Relaxed crystal structures

Ca2Fe2TaN5 (R-3m), relaxed in r2SCAN:
{"group": "R-3m", "cell": {"a": 3.119, "c": 39.571}, "sites": [["Ca", "6c", 0, 0, 0.4053], ["Fe", "6c", 0, 0, 0.197], ["Ta", "3a", 0, 0, 0], ["N", "3b", 0, 0, 0.5], ["N", "6c", 0, 0, 0.1104], ["N", "6c", 0, 0, 0.3035]]}

Ca2Fe2TaN5 (Cmc21), relaxed in r2SCAN:
{"group": "Cmc2_1", "cell": {"a": 17.061, "b": 6.179, "c": 5.246}, "sites": [["Ta", "4a", 0, 0.3438, 0], ["Ca", "8b", 0.1197, 0.8279, 0.9598], ["Fe", "8b", 0.2044, 0.3411, -0.048], ["N", "4a", 0, 0.359, 0.3728], ["N", "8b", 0.0979, 0.7964, 0.4231], ["N", "8b", 0.2291, 0.3796, 0.308]]}

Ca2Fe2TaN5 (C2/m), relaxed in r2SCAN:
{"group": "C2/m", "cell": {"a": 11.005, "b": 3.173, "c": 7.88, "beta": 119.25}, "sites": [["Ta", "2a", 0, 0, 0], ["Ca", "4i", 0.1802, 0, 0.7531], ["Fe", "4i", 0.5852, 0, 0.3495], ["N", "4i", 0.161, 0, 0.292], ["N", "4i", 0.4081, 0, 0.0767], ["N", "2d", 0, 0.5, 0.5]]}

Ca2Fe2TaN5 (P21), relaxed in r2SCAN:
{"group": "P2_1", "cell": {"a": 6.284, "b": 5.245, "c": 8.937, "beta": 108.17}, "sites": [["Ca", "2a", 0.3131, 0, -0.0389], ["Fe", "2a", 0.9702, 0.0223, 0.2149], ["Ca", "2a", 0.5713, -0.0002, 0.4014], ["Fe", "2a", 0.1117, 0.0198, 0.593], ["Ta", "2a", 0.7297, 0.031, 0.8066], ["N", "2a", 0.2861, 0.4675, -0.0178], ["N", "2a", 1.011, 0.3886, 0.2477], ["N", "2a", 0.5578, 0.4669, 0.3545], ["N", "2a", 0.0683, 0.3841, 0.6039], ["N", "2a", 0.7486, 0.3942, 0.8032]]}

Ca2Fe2TaN5 (P-421m), relaxed in r2SCAN:
{"group": "P-42_1m", "cell": {"a": 7.814, "c": 4.955}, "sites": [["Ta", "2a", 0, 0, 0], ["Ca", "4e", 0.3215, 0.1785, 0.5135], ["Fe", "4e", 0.1162, 0.3838, 0.9401], ["N", "2c", 0, 0.5, 0.1929], ["N", "8f", 0.052, 0.1938, 0.7685]]}

Ca2Fe2TaN5 (Pbam), relaxed in r2SCAN:
{"group": "Pbam", "cell": {"a": 8.468, "b": 8.926, "c": 3.197}, "sites": [["Ta", "2a", 0, 0, 0], ["Ca", "4g", 0.6558, 0.1324, 0], ["Fe", "4h", 0.3435, 0.1493, 0.5], ["N", "4g", 0.2207, 0.1119, 0], ["N", "4h", 0.9124, 0.139, 0.5], ["N", "2d", 0, 0.5, 0.5]]}

Ca2Fe2TaN5 (Pnnm), relaxed in r2SCAN:
{"group": "Pnnm", "cell": {"a": 7.827, "b": 10.394, "c": 3.151}, "sites": [["Ta", "2a", 0, 0, 0], ["Ca", "4g", 0.6275, 0.1739, 0], ["Fe", "4g", 0.7875, 0.4316, 0], ["N", "4g", 0.1921, 0.1478, 0], ["N", "4g", 0.3593, 0.4159, 0], ["N", "2c", 0, 0.5, 0]]}

Ca2Fe2TaN5 (Pnma), relaxed in r2SCAN:
{"group": "Pnma", "cell": {"a": 5.482, "b": 16.794, "c": 6.155}, "sites": [["Ta", "4c", 0.2185, 0.25, 0.0978], ["Ca", "8d", 0.1702, 0.1273, 0.5815], ["Fe", "8d", 0.1447, 0.0495, 0.1011], ["N", "4c", 0.5769, 0.25, 0.1094], ["N", "8d", 0.1323, 0.1534, 0.9518], ["N", "8d", 0.8071, 0.0209, 0.1495]]}

Ca2Fe2TaN5 (C2), relaxed in r2SCAN:
{"group": "C2", "cell": {"a": 11.437, "b": 5.258, "c": 8.165, "beta": 146.61}, "sites": [["Ta", "2a", 0, 0, 0], ["Ca", "4c", 0.4465, 0.9809, 0.2447], ["Fe", "4c", 0.1959, -0.0119, 0.5977], ["N", "4c", 0.2096, 0.2161, 0.1451], ["N", "4c", 0.3482, 0.2857, 0.6625], ["N", "2b", 0, 0.147, 0.5]]}

Ca2Fe2TaN5 (P1), relaxed in r2SCAN:
{"group": "P1", "cell": {"a": 3.176, "b": 5.698, "c": 7.103, "alpha": 97.31, "beta": 102.85, "gamma": 105.75}, "sites": [["Ca", "1a", 0, 0, 0], ["Ca", "1a", 0.1745, 0.8279, 0.5189], ["Fe", "1a", 0.3615, 0.5906, 0.1241], ["Fe", "1a", 0.8079, 0.264, 0.3556], ["Ta", "1a", 0.5299, 0.4017, 0.7526], ["N", "1a", 0.2619, 0.6656, 0.8443], ["N", "1a", 0.4546, 0.4534, 0.4717], ["N", "1a", 0.592, 0.9198, 0.2636], ["N", "1a", 0.7274, 0.3778, 0.0825], ["N", "1a", 0.9297, 0.15, 0.6996]]}

Ca2Fe2TaN5 (Pca21), relaxed in r2SCAN:
{"group": "Pca2_1", "cell": {"a": 6.001, "b": 35.979, "c": 5.185}, "sites": [["Ca", "4a", 0.064, 0.028, 0.9601], ["Ta", "4a", 0.5818, 0.0841, -0.0072], ["Ca", "4a", 0.0642, 0.1402, 0.96], ["Ca", "4a", 0.565, 0.1961, 0.9605], ["Ta", "4a", 0.0845, 0.2522, -0.0062], ["Ca", "4a", 0.5705, 0.3079, 0.9634], ["Fe", "4a", 0.0944, 0.3534, 0.9604], ["Fe", "4a", 0.5812, 0.3974, 0.9437], ["Fe", "4a", 0.0832, 0.436, 0.9355], ["Fe", "4a", 0.5867, 0.4798, 0.9367], ["N", "4a", 0.0528, 0.0362, 0.4264], ["N", "4a", 0.6112, 0.0841, 0.3676], ["N", "4a", 0.0529, 0.132, 0.4262], ["N", "4a", 0.5524, 0.2045, 0.4256], ["N", "4a", 0.1097, 0.2519, 0.3692], ["N", "4a", 0.5438, 0.3006, 0.4244], ["N", "4a", 0.1205, 0.359, 0.3275], ["N", "4a", 0.599, 0.3929, 0.3213], ["N", "4a", 0.0932, 0.4388, 0.3168], ["N", "4a", 0.5907, 0.4783, 0.3183]]}

Ca2TaN3 (Cmc21), no spin, relaxed in r2SCAN:
{"group": "Cmc2_1", "cell": {"a": 11.342, "b": 6.695, "c": 5.123}, "sites": [["Ta", "4a", 0, 0.3407, 0], ["Ca", "8b", 0.1648, 0.8363, 0.9669], ["N", "4a", 0, 0.3747, 0.3793], ["N", "8b", 0.1428, 0.8086, 0.4421]]}

Ca2Fe2TaN5 (C2), relaxed in HSE06:
{"group": "C2", "cell": {"a": 11.051, "b": 3.207, "c": 7.936, "beta": 122.95}, "sites": [["Ca", "4c", 0.1722, 0, 0.761], ["Fe", "4c", 0.1107, 0.4965, 0.3845], ["Ta", "2a", 0, 0.9431, 0], ["N", "2b", 0, 0.4956, 0.5], ["N", "4c", 0.0901, 0.5129, 0.9255], ["N", "4c", 0.1739, 0.9984, 0.3061]]}

Ca2Fe2TaN5 (P21), relaxed in HSE06:
{"group": "P2_1", "cell": {"a": 6.278, "b": 5.273, "c": 9.01, "beta": 108.43}, "sites": [["Ca", "2a", 0.3141, 0, -0.0348], ["Fe", "2a", 0.9687, 0.0214, 0.2147], ["Ca", "2a", 0.5674, 0.0006, 0.4022], ["Fe", "2a", 0.1116, 0.0212, 0.594], ["Ta", "2a", 0.7295, 0.0313, 0.8063], ["N", "2a", 0.2859, 0.4656, -0.0153], ["N", "2a", 0.0095, 0.3901, 0.2443], ["N", "2a", 0.5564, 0.4644, 0.355], ["N", "2a", 0.073, 0.3871, 0.6031], ["N", "2a", 0.7493, 0.3914, 0.8029]]}

Ca2Ga2TaN5 (Cmc21), no spin, relaxed in r2SCAN:
{"group": "Cmc2_1", "cell": {"a": 16.979, "b": 6.176, "c": 5.375}, "sites": [["Ta", "4a", 0, 0.3465, 0], ["Ca", "8b", 0.1177, 0.8294, 0.9665], ["Ga", "8b", 0.2057, 0.339, -0.0367], ["N", "4a", 0, 0.3605, 0.3649], ["N", "8b", 0.0974, 0.7939, 0.4159], ["N", "8b", 0.2248, 0.3781, 0.3134]]}

Ca2Ga2TaN5 (P1), no spin, relaxed in r2SCAN:
{"group": "P1", "cell": {"a": 3.151, "b": 5.709, "c": 7.391, "alpha": 98.79, "beta": 102.15, "gamma": 105.84}, "sites": [["Ca", "1a", 0, 0, 0], ["Ca", "1a", 0.1741, 0.8313, 0.5178], ["Ga", "1a", 0.3556, 0.597, 0.1188], ["Ga", "1a", 0.8019, 0.2657, 0.347], ["Ta", "1a", 0.5503, 0.3977, 0.7505], ["N", "1a", 0.2649, 0.6643, 0.8524], ["N", "1a", 0.4523, 0.4334, 0.4839], ["N", "1a", 0.596, 0.9161, 0.2799], ["N", "1a", 0.7421, 0.3835, 0.1029], ["N", "1a", 0.9358, 0.1525, 0.7175]]}

Ca2Fe2TaN5 (P21/c), relaxed in r2SCAN:
{"group": "P2_1/c", "cell": {"a": 15.875, "b": 6.273, "c": 5.631, "beta": 91.54}, "sites": [["Ca", "4e", 0.065, 0.0802, 0.2274], ["Ca", "4e", 0.3136, 0.0616, 0.2674], ["Fe", "4e", 0.3773, 0.5605, 0.2736], ["Fe", "4e", 0.4991, 0.2054, 0.9353], ["Ta", "4e", 0.1766, 0.5917, 0.2229], ["N", "4e", 0.0745, 0.0523, 0.7898], ["N", "4e", 0.1808, 0.625, 0.8748], ["N", "4e", 0.2726, 0.0743, 0.8308], ["N", "4e", 0.3855, 0.7329, 0.5424], ["N", "4e", 0.4331, 0.1817, 0.6612]]}
